Relaxed surfaces of TiTc (Pm-3m)

Miller indices refer to the conventional cell with roughly a = 3.1 Å. A slab's termination, or an adsorbate's site, needn't be the most stable one. Unless it was free, the lattice is the bulk crystal's, which may come from another functional.

A (100) slab (10 Tc and 10 Ti atoms), relaxed in r2SCAN with the first 8 atoms held:
20
Lattice="4.3706 0 0 0 4.3706 0 0 0 28.607" pbc="T T F"
Tc 2.185 0 11.986
Tc 0 2.185 11.986
Ti 0 0 13.531
Ti 2.185 2.185 13.531
Tc 2.185 0 15.076
Tc 0 2.185 15.076
Ti 0 0 16.621
Ti 2.185 2.185 16.621
Ti 0 0 7.502
Ti 2.185 2.185 7.502
Tc 2.185 0 8.82
Tc 0 2.185 8.82
Ti 0 0.001 10.476
Ti 2.185 2.184 10.476
Tc 2.185 0.019 18.188
Tc 0 2.167 18.188
Ti 2.185 2.227 19.679
Ti 0 4.329 19.679
Tc 2.185 0.374 21.204
Tc 0 1.811 21.204

A (111) slab (18 Tc and 18 Ti atoms), relaxed in r2SCAN:
36
Lattice="4.3706 0 0 0 7.57 0 0 0 30.7584" pbc="T T F"
Tc 0 0.001 7.671
Ti 0 2.525 8.356
Ti 2.185 6.3 8.358
Tc 2.185 1.214 9.097
Tc 0 5.092 9.125
Ti 2.185 3.772 10.022
Ti 0 0.01 10.09
Tc 0 2.531 10.85
Tc 2.185 6.296 10.909
Ti 2.185 1.269 11.812
Ti 0 5.037 11.8
Tc 0 0.001 12.716
Tc 2.185 3.782 12.684
Ti 0 2.524 13.59
Ti 2.185 6.306 13.605
Tc 2.185 1.266 14.484
Tc 0 5.039 14.485
Ti 0 0 15.379
Ti 2.185 3.785 15.379
Tc 0 2.531 16.273
Tc 2.185 6.304 16.274
Ti 2.185 1.264 17.153
Ti 0 5.046 17.169
Tc 0 7.569 18.042
Tc 2.185 3.788 18.075
Ti 2.185 6.301 18.946
Ti 0 2.533 18.959
Tc 2.185 1.274 19.849
Tc 0 5.039 19.908
Ti 2.185 3.798 20.737
Ti 0 7.56 20.669
Tc 0 2.478 21.634
Tc 2.185 6.356 21.662
Ti 2.185 1.27 22.401
Ti 0 5.045 22.403
Tc 0 7.569 23.087

A (221) slab (30 Tc and 30 Ti atoms), relaxed in r2SCAN:
60
Lattice="6.9105 0 0 -2.7642 8.2925 0 0 0 30.1522" pbc="T T F"
Tc 0.763 0.262 7.637
Ti 1.458 2.69 8.029
Ti 0.011 7 8.036
Tc 3.483 1.16 8.419
Tc 2.149 5.316 8.473
Ti 4.216 3.695 8.925
Ti 2.78 7.846 8.975
Tc 6.229 2.042 9.364
Tc -2.068 6.252 9.369
Ti 0.014 4.596 9.936
Ti 1.391 0.468 10
Tc 2.082 2.991 10.41
Tc 0.687 7.141 10.424
Ti 2.766 5.515 10.925
Ti 4.153 1.397 10.959
Tc 4.846 3.915 11.412
Tc 3.457 8.064 11.476
Ti 0.001 2.314 12.004
Ti -1.379 6.437 11.993
Tc 2.085 0.696 12.515
Tc 0.695 4.835 12.483
Ti 2.782 3.234 13.018
Ti 1.395 7.371 13.019
Tc 4.846 1.619 13.529
Tc 3.461 5.757 13.523
Ti -1.383 4.151 14.048
Ti -2.761 8.288 14.052
Tc 0.693 2.538 14.564
Tc -0.691 6.675 14.561
Ti 2.764 0.921 15.076
Ti 1.382 5.068 15.076
Tc 3.455 3.46 15.591
Tc 2.071 7.598 15.589
Ti 5.525 1.848 16.1
Ti 4.147 5.985 16.104
Tc 0.682 0.224 16.623
Tc -0.696 4.379 16.63
Ti 1.37 2.764 17.133
Ti -0.018 6.901 17.134
Tc 3.444 1.147 17.638
Tc 2.069 5.301 17.669
Ti 2.763 7.821 18.148
Ti 4.143 3.699 18.16
Tc 6.217 2.071 18.676
Tc 4.828 6.22 18.74
Ti 1.375 0.446 19.193
Ti -0.002 4.621 19.227
Tc 2.078 2.994 19.729
Tc 0.682 7.144 19.742
Ti 4.138 1.375 20.153
Ti 2.75 5.54 20.217
Tc 4.833 3.883 20.783
Tc 3.446 8.093 20.788
Ti -0.016 2.289 21.178
Ti -1.452 6.44 21.227
Tc 2.046 0.683 21.733
Tc 0.616 4.819 21.68
Ti 2.753 3.136 22.116
Ti 1.306 7.445 22.124
Tc 4.765 1.581 22.515
